Relaxed point defects in GaZn2NO2 (Cmc21)

Each is one defect in a periodic cell, named by the atoms that it adds and removes. Nearby atoms may have rearranged, and its site needn't be the most stable one. Unless it was free, the lattice is the bulk crystal's, which may come from another functional.

N in place of one Zn atom (Ga12N13O24Zn23, charge -1), loosely relaxed in r2SCAN:
72
Lattice="-9.6126 0 0 -4.8063 -8.3797 0 0 0 10.4171" pbc="T T T"
Ga -9.612 -3.741 0.013
Ga -6.228 -3.659 0.05
Ga -3.392 -3.664 0.045
Zn -8.018 -0.903 0.041
Zn -1.593 -0.911 0.042
Zn -4.804 -0.803 0.028
N -9.613 -3.775 1.928
O -11.217 -6.409 2.02
O -8.022 -6.411 2.019
N -6.397 -3.76 1.973
N -3.219 -3.762 1.972
O -8.011 -0.898 2.025
O -4.807 -0.859 2.025
O -1.601 -0.901 2.025
O -4.818 -6.424 2.411
Zn -12.811 -7.42 2.596
Zn -9.622 -7.395 2.634
Zn -6.435 -7.426 2.601
Ga -11.223 -4.573 2.598
Ga -8.006 -4.575 2.598
Zn -9.612 -1.913 2.591
Zn -6.398 -1.889 2.597
Zn -3.219 -1.891 2.595
Ga -4.807 -4.583 2.663
N -11.209 -4.559 4.53
N -8.006 -4.561 4.528
O -12.749 -7.5 4.611
O -6.47 -7.501 4.616
O -9.61 -7.448 4.614
N -4.803 -4.538 4.601
O -9.603 -1.937 4.618
O -6.386 -1.912 4.63
O -3.213 -1.912 4.629
Zn -4.802 -6.501 4.961
Zn -11.208 -6.428 5.194
Zn -8.011 -6.429 5.195
Ga -9.606 -3.774 5.233
Ga -6.419 -3.739 5.215
Ga -3.185 -3.74 5.214
Zn -8.003 -0.942 5.237
Zn -1.591 -0.946 5.234
Zn -4.798 -0.9 5.266
O -4.806 -6.613 7.018
O -11.208 -6.423 7.205
O -8.025 -6.424 7.206
N -9.611 -3.808 7.158
N -6.391 -3.812 7.155
N -3.224 -3.812 7.154
O -7.994 -0.99 7.193
O -1.617 -0.992 7.19
O -4.806 -0.878 7.239
Ga -4.808 -4.783 7.482
Zn -12.791 -7.507 7.786
Zn -6.44 -7.508 7.781
Zn -9.613 -1.936 7.815
Zn -9.617 -7.409 7.905
Ga -11.225 -4.602 7.851
Ga -8 -4.604 7.854
Zn -6.379 -1.936 7.853
Zn -3.235 -1.936 7.854
N -4.803 -5.56 9.398
O -12.506 -7.607 9.668
O -6.718 -7.62 9.663
N -11.303 -4.493 9.764
N -7.921 -4.499 9.769
O -9.61 -1.909 9.832
O -3.232 -1.851 9.845
O -6.384 -1.849 9.843
O -9.614 -7.338 9.861
N -4.806 -6.475 10.105
Zn -11.259 -6.371 10.4
Zn -7.96 -6.381 10.399

N in place of one Zn atom (Ga12N13O24Zn23, charge -3), loosely relaxed in r2SCAN:
72
Lattice="-9.6126 0 0 -4.8063 -8.3797 0 0 0 10.4171" pbc="T T T"
Zn -4.827 -6.466 0.036
Zn -11.303 -6.29 0.007
Zn -7.069 -0.601 0.134
N -10.207 -7.825 0.176
N -9.632 -3.793 1.905
N -6.435 -3.816 1.888
N -3.229 -3.781 1.905
O -8.001 -6.459 1.964
O -7.915 -0.864 1.991
O -1.583 -0.909 1.999
Zn -9.68 -7.572 2.058
O -4.849 -6.451 2.064
O -11.332 -6.375 2.164
Zn -9.536 -1.889 2.455
Zn -6.463 -7.463 2.64
Ga -11.24 -4.565 2.628
Ga -8.043 -4.637 2.564
Ga -4.822 -4.593 2.587
Zn -6.403 -1.982 2.608
Zn -3.177 -1.93 2.578
Zn -12.856 -7.44 2.694
O -4.799 -0.945 2.796
N -11.23 -4.556 4.545
N -8.028 -4.603 4.483
N -4.812 -4.578 4.509
O -9.596 -1.93 4.542
O -6.403 -7.484 4.618
O -3.095 -1.978 4.649
O -12.855 -7.472 4.668
O -6.511 -2.009 4.654
O -9.635 -7.398 4.856
Zn -4.802 -0.938 4.942
Zn -8.022 -6.455 5.169
Zn -11.231 -6.43 5.173
Zn -4.826 -6.435 5.204
Ga -9.612 -3.758 5.184
Ga -6.435 -3.815 5.202
Ga -3.215 -3.762 5.237
Zn -1.563 -0.956 5.268
Zn -8.026 -0.946 5.256
O -4.831 -1.013 7.002
N -6.431 -3.874 7.101
N -9.622 -3.788 7.109
N -3.24 -3.801 7.141
O -7.99 -6.469 7.205
O -4.824 -6.473 7.21
O -8.034 -0.9 7.203
O -1.597 -0.933 7.229
O -11.259 -6.444 7.25
Zn -9.644 -7.545 7.612
Zn -6.395 -1.963 7.714
Ga -11.238 -4.592 7.802
Ga -8.036 -4.641 7.804
Ga -4.826 -4.633 7.821
Zn -12.843 -7.466 7.905
Zn -6.42 -7.475 7.863
Zn -9.587 -1.929 7.899
Zn -3.289 -1.894 7.859
O -9.186 -7.829 9.497
O -6.58 -2.146 9.613
N -8.065 -4.677 9.72
N -4.836 -4.624 9.736
N -11.243 -4.534 9.71
O -6.354 -7.497 9.825
O -12.901 -7.42 9.832
O -9.635 -1.954 9.843
O -3.152 -1.986 9.795
Zn -7.998 -6.531 10.312
Ga -6.458 -3.799 10.369
Ga -9.617 -3.739 10.389
Ga -3.254 -3.72 10.388
Zn -1.626 -0.984 10.399

N in place of one Zn atom (Ga12N13O24Zn23, charge +2, atomic moments summing to 0.8 μB), loosely relaxed in r2SCAN:
72
Lattice="-9.6126 0 0 -4.8063 -8.3797 0 0 0 10.4171" pbc="T T T"
Zn -8.073 -6.395 0.049
Ga -6.441 -3.868 0.028
Ga -3.167 -3.881 0.028
Ga -9.61 -3.783 -0.001
Zn -11.118 -6.395 0.055
Zn -7.991 -1.16 0.107
Zn -1.605 -1.162 0.111
Zn -4.789 -0.98 0.084
N -9.615 -3.779 1.91
N -6.403 -3.813 1.91
N -3.213 -3.816 1.909
O -11.203 -6.472 2.004
O -8.029 -6.469 2.003
O -7.996 -0.907 1.99
O -4.805 -0.924 2.035
O -1.618 -0.906 1.991
O -4.813 -6.461 2.205
Zn -12.835 -7.437 2.635
Zn -6.403 -7.437 2.638
Ga -11.215 -4.613 2.603
Ga -8.014 -4.612 2.602
Ga -4.808 -4.643 2.612
Zn -6.397 -1.952 2.614
Zn -3.218 -1.956 2.615
Zn -9.615 -1.919 2.629
Zn -9.616 -7.472 2.692
N -11.215 -4.584 4.514
N -8.007 -4.582 4.513
N -4.805 -4.54 4.528
O -12.787 -7.487 4.634
O -6.437 -7.489 4.636
O -9.609 -1.916 4.631
O -6.413 -1.923 4.624
O -3.188 -1.925 4.624
O -9.61 -7.471 4.652
Zn -4.806 -6.449 5.03
Zn -11.209 -6.445 5.185
Zn -8.012 -6.442 5.186
Ga -9.61 -3.773 5.184
Ga -6.411 -3.763 5.194
Ga -3.197 -3.765 5.195
Zn -4.799 -0.942 5.247
Zn -8 -0.935 5.263
Zn -1.602 -0.935 5.268
O -4.816 -6.441 7.084
N -9.618 -3.792 7.106
N -6.421 -3.795 7.135
N -3.198 -3.798 7.135
O -11.217 -6.458 7.247
O -8.021 -6.454 7.248
O -4.805 -0.916 7.234
O -8.003 -0.886 7.285
O -1.612 -0.885 7.29
Ga -4.81 -4.643 7.649
Zn -12.859 -7.397 7.698
Zn -6.384 -7.397 7.707
Zn -9.614 -1.935 7.746
Zn -9.619 -7.458 7.835
Ga -11.203 -4.61 7.787
Ga -8.03 -4.606 7.787
Zn -6.398 -1.933 7.781
Zn -3.217 -1.936 7.784
N -4.808 -4.901 9.692
N -11.193 -4.605 9.708
N -8.027 -4.597 9.708
O -9.601 -7.506 9.846
O -13.29 -6.982 9.76
O -5.954 -6.984 9.765
O -6.363 -2.017 9.826
O -3.23 -2.027 9.827
O -9.605 -1.921 9.788
N -4.812 -6.281 10.012

N in place of one Zn atom (Ga12N13O24Zn23, charge -2, atomic moments summing to 0.7 μB), relaxed in r2SCAN:
72
Lattice="-9.6126 0 0 -4.8063 -8.3797 0 0 0 10.4171" pbc="T T T"
Zn -4.804 -6.408 0.033
Zn -1.668 -0.956 0.008
Zn -7.959 -0.949 0.018
N -9.937 -7.666 0.168
N -9.631 -3.822 1.911
N -6.43 -3.797 1.888
N -3.216 -3.803 1.897
O -7.944 -6.438 1.998
O -8.042 -0.904 2.013
O -1.6 -0.908 2.006
O -11.32 -6.426 2.086
O -4.822 -6.445 2.052
Zn -9.625 -7.544 2.216
Ga -11.241 -4.613 2.609
Ga -8.018 -4.613 2.588
Ga -4.824 -4.58 2.591
Zn -6.452 -1.951 2.572
Zn -3.186 -1.957 2.576
Zn -9.628 -1.95 2.569
Zn -12.846 -7.465 2.695
Zn -6.411 -7.468 2.671
O -4.817 -0.995 2.717
N -11.228 -4.583 4.528
N -8.02 -4.58 4.503
N -4.818 -4.567 4.514
O -6.388 -7.481 4.64
O -9.609 -7.376 4.601
O -6.511 -1.976 4.647
O -3.109 -1.975 4.649
O -9.622 -1.941 4.6
O -12.841 -7.482 4.67
Zn -4.81 -0.92 4.9
Zn -8.018 -6.45 5.138
Zn -11.199 -6.458 5.157
Zn -4.811 -6.423 5.197
Ga -9.622 -3.781 5.199
Ga -6.43 -3.775 5.215
Ga -3.206 -3.773 5.225
Zn -8.034 -0.956 5.276
Zn -1.59 -0.947 5.282
O -4.821 -0.963 6.999
N -9.625 -3.804 7.123
N -6.42 -3.814 7.124
N -3.216 -3.816 7.132
O -11.224 -6.48 7.234
O -7.984 -6.454 7.177
O -4.818 -6.452 7.21
O -8.044 -0.926 7.236
O -1.602 -0.917 7.244
Zn -9.602 -7.526 7.637
Zn -12.843 -7.463 7.838
Ga -11.229 -4.624 7.806
Ga -8.019 -4.625 7.797
Ga -4.82 -4.609 7.811
Zn -6.371 -1.917 7.791
Zn -3.28 -1.912 7.817
Zn -6.412 -7.454 7.856
Zn -9.632 -1.949 7.858
O -9.052 -7.748 9.533
N -11.232 -4.627 9.72
N -8.019 -4.614 9.715
N -4.82 -4.585 9.726
O -6.509 -1.975 9.737
O -12.936 -7.492 9.797
O -6.298 -7.49 9.823
O -3.099 -2.009 9.75
O -9.618 -1.964 9.86
Zn -11.395 -6.44 10.411
Zn -7.826 -6.424 10.409
Ga -9.627 -3.81 10.405
Ga -6.413 -3.711 10.375
Ga -3.217 -3.731 10.385

N in place of one Ga atom (Ga11N13O24Zn24, charge +2), loosely relaxed in r2SCAN:
72
Lattice="-9.6126 0 0 -4.8063 -8.3797 0 0 0 10.4171" pbc="T T T"
Zn -11.184 -6.568 0.04
Zn -8.034 -6.591 0.048
Zn -4.803 -6.415 0.006
Ga -3.2 -3.688 0.049
Zn -4.802 -0.981 0.039
N -9.605 -4.297 0.116
Ga -6.391 -3.689 0.05
N -9.609 -4.035 1.457
N -6.4 -3.8 1.925
N -3.206 -3.797 1.924
O -11.203 -6.494 2.014
O -8.03 -6.493 2.017
O -4.809 -6.454 2.028
O -7.982 -0.925 1.972
O -4.804 -0.931 2.012
O -1.629 -0.918 1.974
Zn -9.614 -1.875 2.398
Ga -11.266 -4.672 2.544
Ga -7.958 -4.67 2.541
Ga -4.802 -4.622 2.638
Zn -6.406 -1.93 2.622
Zn -3.205 -1.929 2.622
Zn -12.838 -7.476 2.657
Zn -9.618 -7.498 2.712
Zn -6.396 -7.469 2.665
N -8.032 -4.58 4.449
O -9.605 -1.947 4.431
N -11.185 -4.583 4.45
O -12.806 -7.457 4.622
O -6.414 -7.454 4.628
N -4.801 -4.569 4.558
O -6.409 -1.946 4.629
O -3.186 -1.945 4.631
O -9.611 -7.481 4.67
Ga -9.609 -3.735 5.147
Zn -11.207 -6.439 5.208
Zn -8.014 -6.438 5.208
Zn -4.801 -6.447 5.203
Ga -6.429 -3.78 5.221
Ga -3.171 -3.779 5.221
Zn -8.031 -0.944 5.2
Zn -1.561 -0.943 5.201
Zn -4.797 -0.965 5.258
N -9.611 -3.692 7.065
O -4.811 -6.429 7.226
N -6.457 -3.816 7.187
N -3.157 -3.816 7.188
O -7.998 -0.867 7.164
O -4.805 -0.933 7.234
O -1.613 -0.867 7.165
O -11.186 -6.398 7.273
O -8.048 -6.398 7.271
Zn -9.618 -7.476 7.825
Zn -12.822 -7.422 7.818
Zn -6.416 -7.421 7.817
Ga -11.112 -4.565 7.794
Ga -8.113 -4.566 7.796
Ga -4.807 -4.603 7.81
Zn -9.614 -1.851 7.841
Zn -6.44 -1.911 7.761
Zn -3.174 -1.911 7.765
N -4.799 -4.546 9.738
O -9.613 -7.505 9.821
O -12.79 -7.358 9.807
O -6.425 -7.361 9.806
O -6.43 -1.931 9.805
O -3.171 -1.928 9.807
O -9.606 -1.7 9.752
N -10.799 -4.521 9.899
N -8.422 -4.524 9.901
Zn -8.03 -0.878 10.39
Zn -1.567 -0.882 10.396

N in place of one Ga atom (Ga11N13O24Zn24, charge -2), loosely relaxed in r2SCAN:
72
Lattice="-9.6126 0 0 -4.8063 -8.3797 0 0 0 10.4171" pbc="T T T"
Zn -8.044 -0.869 0.005
Zn -4.826 -0.895 0.043
Zn -8.006 -6.541 0.05
Ga -6.455 -3.649 0.09
N -9.275 -4.613 0.394
N -9.387 -4.008 1.616
N -3.175 -3.773 1.874
O -11.159 -6.457 1.998
O -4.77 -6.434 2.007
N -6.335 -3.75 1.991
O -7.935 -0.896 2.007
O -4.772 -0.884 2.024
O -1.55 -0.946 1.974
O -7.906 -6.494 2.071
Zn -9.53 -2 2.309
Ga -11.157 -4.598 2.45
Zn -12.778 -7.428 2.609
Ga -4.744 -4.6 2.605
Zn -3.166 -1.916 2.553
Zn -6.308 -7.509 2.661
Zn -9.563 -7.425 2.664
Ga -7.85 -4.67 2.659
Zn -6.36 -1.887 2.658
N -11.194 -4.542 4.397
O -9.581 -1.964 4.432
N -8.005 -4.596 4.54
N -4.822 -4.576 4.525
O -12.812 -7.452 4.59
O -6.391 -7.463 4.643
O -9.588 -7.447 4.639
O -3.196 -1.898 4.572
O -6.398 -1.927 4.671
Zn -11.21 -6.406 5.129
Ga -3.201 -3.745 5.137
Zn -4.783 -6.438 5.217
Ga -9.616 -3.75 5.175
Zn -1.538 -0.968 5.184
Zn -8.046 -0.93 5.204
Zn -7.988 -6.452 5.268
Ga -6.42 -3.768 5.267
Zn -4.784 -0.92 5.257
N -3.292 -3.739 7.035
O -11.242 -6.42 7.124
N -9.695 -3.746 7.094
O -4.831 -6.405 7.236
N -6.519 -3.776 7.201
O -8.051 -0.861 7.17
O -4.848 -0.877 7.223
O -1.63 -0.875 7.155
O -8.053 -6.379 7.309
Zn -9.681 -7.406 7.836
Zn -6.425 -7.43 7.846
Ga -11.317 -4.563 7.785
Ga -4.862 -4.553 7.82
Zn -6.471 -1.878 7.804
Zn -3.222 -1.897 7.767
Zn -12.819 -7.401 7.857
Ga -8.164 -4.534 7.923
Zn -9.65 -1.908 7.877
N -11.535 -4.65 9.581
N -4.961 -4.524 9.737
O -9.611 -7.45 9.81
O -12.802 -7.408 9.824
O -6.416 -7.426 9.822
O -6.422 -1.867 9.832
O -3.261 -1.875 9.785
O -9.594 -1.736 9.774
N -8.142 -4.499 10.03
Zn -4.788 -6.401 10.376
Zn -11.152 -6.324 10.37
Ga -3.279 -3.736 10.354
Zn -1.592 -0.964 10.387

N in place of one Ga atom (Ga11N13O24Zn24, charge +1, atomic moments summing to 0.8 μB), loosely relaxed in r2SCAN:
72
Lattice="-9.6126 0 0 -4.8063 -8.3797 0 0 0 10.4171" pbc="T T T"
Zn -11.159 -6.519 0.025
Zn -8.054 -6.515 0.016
Ga -6.449 -3.708 0.039
Ga -3.154 -3.709 0.035
Zn -4.795 -0.992 0.044
N -9.606 -4.187 0.113
N -9.609 -3.976 1.508
N -6.41 -3.814 1.925
N -3.201 -3.815 1.922
O -11.206 -6.516 2.026
O -8.025 -6.515 2.019
O -4.809 -6.464 2.025
O -4.803 -0.951 2.022
O -7.991 -0.932 1.977
O -1.619 -0.93 1.98
Zn -9.612 -1.97 2.34
Ga -11.237 -4.68 2.533
Ga -7.985 -4.681 2.532
Ga -4.805 -4.627 2.62
Zn -6.416 -1.945 2.611
Zn -3.195 -1.946 2.611
Zn -12.838 -7.484 2.652
Zn -9.615 -7.508 2.702
Zn -6.397 -7.48 2.653
O -9.605 -1.953 4.425
N -11.187 -4.587 4.453
N -8.031 -4.587 4.452
N -4.804 -4.572 4.549
O -12.806 -7.458 4.626
O -6.414 -7.455 4.626
O -6.409 -1.95 4.627
O -3.187 -1.95 4.627
O -9.609 -7.486 4.672
Zn -11.204 -6.44 5.216
Zn -8.015 -6.438 5.219
Zn -4.802 -6.448 5.201
Ga -6.432 -3.785 5.222
Ga -3.173 -3.786 5.221
Ga -9.608 -3.739 5.15
Zn -8.037 -0.951 5.187
Zn -1.557 -0.949 5.186
Zn -4.797 -0.97 5.255
N -9.617 -3.69 7.071
O -4.811 -6.427 7.227
N -6.459 -3.815 7.186
N -3.154 -3.815 7.185
O -7.991 -0.859 7.155
O -4.805 -0.927 7.23
O -1.62 -0.859 7.153
O -11.185 -6.387 7.274
O -8.05 -6.383 7.275
Zn -9.619 -7.468 7.84
Zn -12.816 -7.417 7.83
Zn -6.423 -7.417 7.828
Ga -11.11 -4.552 7.849
Ga -4.806 -4.595 7.819
Ga -8.118 -4.546 7.845
Zn -6.438 -1.91 7.77
Zn -3.175 -1.91 7.771
Zn -9.615 -1.845 7.832
N -4.804 -4.538 9.747
O -9.605 -1.639 9.728
O -9.607 -7.532 9.823
O -12.779 -7.353 9.813
O -6.437 -7.357 9.811
O -6.426 -1.93 9.808
O -3.167 -1.93 9.807
N -10.833 -4.557 9.908
N -8.379 -4.537 9.905
Zn -4.803 -6.418 10.414
Zn -8.017 -0.869 10.396
Zn -1.578 -0.871 10.403

N in place of one Ga atom (Ga11N13O24Zn24, charge -1, atomic moments summing to 0.7 μB), loosely relaxed in r2SCAN:
72
Lattice="-9.6126 0 0 -4.8063 -8.3797 0 0 0 10.4171" pbc="T T T"
Zn -8.023 -6.504 0.04
Zn -4.825 -0.895 0.041
Ga -6.455 -3.665 0.071
N -9.287 -4.61 0.392
N -9.395 -3.981 1.65
N -3.162 -3.779 1.874
O -11.16 -6.46 2.001
O -4.774 -6.436 2.006
N -6.342 -3.757 1.975
O -7.939 -0.894 2.007
O -4.769 -0.881 2.028
O -1.541 -0.944 1.99
O -7.908 -6.494 2.072
Zn -9.524 -2.013 2.311
Ga -11.146 -4.607 2.461
Zn -3.166 -1.924 2.55
Zn -12.781 -7.425 2.604
Ga -4.744 -4.597 2.6
Zn -6.364 -1.898 2.641
Zn -6.314 -7.501 2.67
Zn -9.565 -7.419 2.665
Ga -7.87 -4.663 2.661
N -11.187 -4.539 4.406
N -8 -4.596 4.548
N -4.816 -4.578 4.521
O -9.578 -1.957 4.457
O -12.811 -7.455 4.585
O -9.583 -7.449 4.639
O -3.19 -1.893 4.569
O -6.387 -7.466 4.651
O -6.389 -1.922 4.657
Zn -11.209 -6.405 5.127
Ga -3.198 -3.744 5.137
Zn -4.779 -6.435 5.219
Ga -9.609 -3.754 5.181
Zn -1.538 -0.968 5.197
Zn -8.031 -0.93 5.207
Zn -7.986 -6.448 5.269
Ga -6.413 -3.767 5.257
Zn -4.778 -0.92 5.259
N -3.294 -3.736 7.034
O -11.25 -6.43 7.115
N -9.686 -3.753 7.1
O -4.842 -6.413 7.233
N -6.511 -3.776 7.189
O -8.052 -0.864 7.171
O -4.848 -0.876 7.224
O -1.643 -0.871 7.164
O -8.056 -6.379 7.308
Zn -9.686 -7.403 7.833
Ga -11.317 -4.568 7.777
Ga -4.86 -4.559 7.82
Zn -6.47 -1.883 7.802
Zn -3.229 -1.903 7.778
Zn -12.829 -7.401 7.861
Zn -6.436 -7.427 7.862
Ga -8.148 -4.53 7.931
Zn -9.66 -1.916 7.874
N -11.533 -4.654 9.572
N -4.953 -4.532 9.735
O -9.613 -7.455 9.803
O -12.802 -7.416 9.827
O -6.432 -7.426 9.836
O -6.414 -1.868 9.829
O -3.257 -1.875 9.797
O -9.604 -1.702 9.762
N -8.136 -4.483 9.996
Zn -4.79 -6.407 10.366
Zn -11.156 -6.326 10.361
Ga -3.277 -3.745 10.353
Zn -1.599 -0.956 10.396
Zn -8.035 -0.88 10.415

Zn in place of one O atom (Ga12N12O23Zn25, charge +2), relaxed in r2SCAN:
72
Lattice="-9.6126 0 0 -4.8063 -8.3797 0 0 0 10.4171" pbc="T T T"
Zn -8.021 -0.927 0.042
Zn -1.582 -0.927 0.042
Zn -4.741 -1.031 1.398
N -9.613 -3.793 1.913
N -6.407 -3.772 1.912
N -3.201 -3.782 1.921
O -11.203 -6.464 2.028
O -8.021 -6.462 2.026
O -4.81 -6.429 2.007
O -8.013 -0.896 2.03
O -1.593 -0.897 2.031
Zn -12.839 -7.418 2.645
Ga -11.199 -4.621 2.599
Ga -8.021 -4.608 2.597
Ga -4.805 -4.6 2.604
Zn -9.605 -1.941 2.592
Zn -6.39 -7.421 2.654
Zn -6.607 -2.017 2.74
Zn -9.612 -7.339 2.765
Zn -2.945 -2.054 2.777
N -11.21 -4.585 4.513
N -8.012 -4.588 4.509
N -4.803 -4.586 4.514
O -12.823 -7.467 4.613
O -6.401 -7.472 4.62
O -9.606 -1.94 4.606
O -9.614 -7.496 4.695
O -6.409 -1.931 4.685
O -3.184 -1.934 4.706
Zn -11.248 -6.439 5.194
Zn -7.976 -6.441 5.194
Zn -4.804 -6.447 5.205
Ga -9.608 -3.781 5.212
Ga -6.405 -3.819 5.216
Ga -3.203 -3.823 5.229
Zn -4.799 -0.961 5.306
Zn -8.046 -0.911 5.252
Zn -1.542 -0.911 5.275
N -9.615 -3.799 7.129
N -6.411 -3.83 7.121
N -3.209 -3.824 7.135
O -11.263 -6.438 7.209
O -7.978 -6.444 7.208
O -4.814 -6.448 7.226
O -8.049 -0.877 7.221
O -1.577 -0.882 7.242
O -4.812 -0.904 7.35
Zn -9.622 -7.293 7.73
Zn -6.553 -1.992 7.683
Zn -3.081 -1.988 7.705
Ga -11.213 -4.607 7.816
Ga -8.017 -4.61 7.814
Ga -4.812 -4.617 7.817
Zn -9.613 -1.944 7.818
Zn -12.846 -7.426 7.885
Zn -6.396 -7.424 7.889
Zn -4.827 -0.934 9.411
N -11.215 -4.581 9.734
N -8.011 -4.589 9.732
N -4.805 -4.572 9.735
O -9.618 -7.444 9.782
O -9.611 -1.928 9.836
O -6.432 -1.931 9.799
O -3.209 -1.915 9.847
O -12.813 -7.467 9.856
O -6.412 -7.467 9.86
Zn -11.22 -6.442 10.408
Zn -8.006 -6.447 10.404
Zn -4.805 -6.438 10.402
Ga -9.609 -3.774 10.412
Ga -6.411 -3.78 10.4
Ga -3.201 -3.781 10.413

Zn in place of one O atom (Ga12N12O23Zn25, charge +4), loosely relaxed in r2SCAN:
72
Lattice="-9.6126 0 0 -4.8063 -8.3797 0 0 0 10.4171" pbc="T T T"
Zn -11.285 -6.434 0.009
Ga -9.622 -3.731 0.024
Zn -4.82 -0.892 0.077
Zn -9.198 -0.287 0.939
N -9.62 -3.771 1.934
N -6.414 -3.734 1.897
N -3.182 -3.731 1.899
O -1.381 -0.773 1.904
O -11.284 -6.429 2.04
O -7.995 -6.399 1.987
O -4.764 -0.861 2.048
O -8.073 -0.827 2.363
Zn -9.611 -7.367 2.616
Ga -11.216 -4.58 2.615
Ga -8.009 -4.563 2.602
Zn -6.406 -1.864 2.589
Zn -3.14 -1.863 2.559
Ga -4.798 -4.225 2.672
Zn -6.728 -7.547 2.797
Zn -9.626 -2.05 2.826
Zn -12.407 -7.513 3.101
N -11.209 -4.579 4.52
N -8.019 -4.568 4.507
N -4.793 -4.555 4.506
O -9.62 -7.43 4.582
O -6.389 -1.912 4.63
O -3.157 -1.906 4.554
O -6.423 -7.448 4.66
O -9.62 -1.915 4.765
O -12.804 -7.461 4.951
Zn -8.052 -6.4 5.244
Zn -4.849 -6.394 5.195
Ga -9.614 -3.795 5.244
Ga -6.433 -3.768 5.187
Ga -3.165 -3.745 5.209
Zn -4.76 -0.9 5.178
Zn -11.113 -6.372 5.314
Zn -1.622 -0.919 5.315
Zn -7.981 -1.015 5.352
N -9.636 -3.798 7.149
N -6.429 -3.808 7.088
N -3.202 -3.778 7.113
O -8.07 -6.404 7.24
O -4.763 -0.829 7.151
O -11.21 -6.425 7.306
O -4.878 -6.416 7.265
O -1.642 -0.87 7.273
O -7.999 -0.916 7.406
Zn -12.848 -7.356 7.55
Zn -6.206 -1.982 7.644
Zn -9.737 -1.961 7.719
Zn -6.517 -7.406 7.801
Ga -8.028 -4.568 7.819
Ga -4.814 -4.539 7.762
Zn -3.247 -1.924 7.763
Zn -9.62 -7.428 7.916
Ga -11.229 -4.58 7.854
Zn -7.847 -1.031 9.437
N -8.024 -4.52 9.734
N -4.814 -4.53 9.7
O -6.264 -1.964 9.729
O -6.475 -7.453 9.831
N -11.224 -4.567 9.766
O -3.294 -1.946 9.785
O -9.676 -7.437 9.886
Zn -4.906 -6.379 9.927
O -9.62 -1.825 9.883
O -12.971 -7.557 10.046
Zn -1.788 -0.944 10.275
Zn -8.08 -6.38 10.381
Ga -3.214 -3.763 10.397
Ga -6.416 -3.747 10.394

Zn in place of one O atom (Ga12N12O23Zn25, charge -2), loosely relaxed in r2SCAN:
72
Lattice="-9.6126 0 0 -4.8063 -8.3797 0 0 0 10.4171" pbc="T T T"
Zn -4.797 -6.452 0.01
Zn -1.598 -0.959 0.006
N -9.629 -3.766 1.905
N -6.44 -3.779 1.902
N -3.223 -3.805 1.867
Zn -5.047 -0.66 1.895
O -8.091 -6.442 2.05
O -4.84 -6.435 2.027
O -11.271 -6.333 1.985
O -8.08 -0.913 1.985
O -1.598 -0.894 1.989
Zn -3.215 -1.935 2.466
Zn -12.791 -7.43 2.608
Zn -6.456 -7.427 2.614
Ga -8.046 -4.602 2.581
Ga -4.82 -4.584 2.578
Ga -11.245 -4.543 2.581
Zn -9.665 -1.919 2.592
Zn -6.713 -2.05 2.797
Zn -9.756 -7.116 3.053
N -8.022 -4.557 4.5
N -4.825 -4.562 4.496
N -11.23 -4.543 4.5
O -3.199 -1.919 4.546
O -12.858 -7.45 4.6
O -6.412 -7.448 4.588
O -9.629 -1.927 4.606
O -6.517 -1.951 4.739
O -9.615 -7.274 4.998
Zn -4.844 -0.869 5.011
Zn -4.823 -6.428 5.187
Ga -9.624 -3.763 5.208
Ga -6.42 -3.796 5.232
Ga -3.225 -3.74 5.17
Zn -1.626 -0.917 5.196
Zn -11.347 -6.37 5.261
Zn -7.91 -6.377 5.271
Zn -8.091 -0.878 5.296
N -9.612 -3.802 7.125
N -6.419 -3.832 7.128
N -3.214 -3.832 7.079
O -4.807 -0.94 7.068
O -4.821 -6.457 7.21
O -11.285 -6.436 7.244
O -8.038 -0.894 7.248
O -1.571 -0.883 7.168
O -7.955 -6.43 7.26
Zn -9.625 -7.452 7.649
Zn -3.194 -1.93 7.607
Zn -6.405 -1.928 7.677
Ga -11.225 -4.605 7.809
Ga -8.018 -4.609 7.846
Ga -4.81 -4.619 7.8
Zn -9.631 -1.934 7.809
Zn -6.398 -7.457 7.899
Zn -12.851 -7.439 7.903
O -9.587 -7.487 9.625
O -3.032 -2.042 9.584
N -11.192 -4.632 9.718
N -4.804 -4.597 9.717
O -6.418 -1.977 9.677
N -8.011 -4.606 9.757
O -9.581 -1.939 9.821
O -12.82 -7.473 9.863
O -6.41 -7.469 9.873
Zn -4.644 -1.043 10.142
Zn -11.14 -6.52 10.391
Zn -8.069 -6.497 10.395
Ga -9.617 -3.778 10.402
Ga -6.403 -3.753 10.382
Ga -3.18 -3.797 10.369
Zn -7.938 -0.959 10.416
